Relaxed structures from a DFT study of gaseous TiEtCl; name: chloro(ethyl)titanium

They can include metastable forms and fragments. An ion may have rearranged or come apart. Learned potentials proposed many of the starting structures.

The neutral form of TiEtCl (2 C, 1 Cl, 5 H and 1 Ti atoms, triplet), relaxed in ωB97X-D3(BJ):
9
pbc="F F F"
Ti 1.458 0.201 -0.563
C -0.931 0.515 0.052
C -0.15 -0.757 0.389
H -1.24 1.088 0.928
H -0.338 1.28 -0.546
H -1.801 0.352 -0.586
H -0.56 -1.639 -0.103
H -0.091 -0.94 1.461
Cl 3.653 -0.1 -1.031

The cation of TiEtCl (2 C, 1 Cl, 5 H and 1 Ti atoms, charge +1, doublet), relaxed in ωB97X-D3(BJ):
9
pbc="F F F"
Ti 1.44 0.457 -0.515
C -0.801 0.415 0.303
C -0.205 -0.664 -0.577
H -1.024 0.075 1.312
H -0.08 1.288 0.498
H -1.658 0.932 -0.128
H -0.647 -0.745 -1.574
H -0.097 -1.637 -0.099
Cl 3.071 -0.121 0.781

The anion of TiEtCl (2 C, 1 Cl, 5 H and 1 Ti atoms, charge -1, quartet), relaxed in ωB97X-D3(BJ):
9
pbc="F F F"
Ti -1.4 -1.545 -0.073
C 0.653 0.774 0.236
C 0.027 -0.069 -0.889
H 1.17 0.143 0.97
H 1.387 1.522 -0.108
H -0.114 1.323 0.797
H 0.828 -0.577 -1.452
H -0.465 0.598 -1.616
Cl -2.086 -2.169 2.135
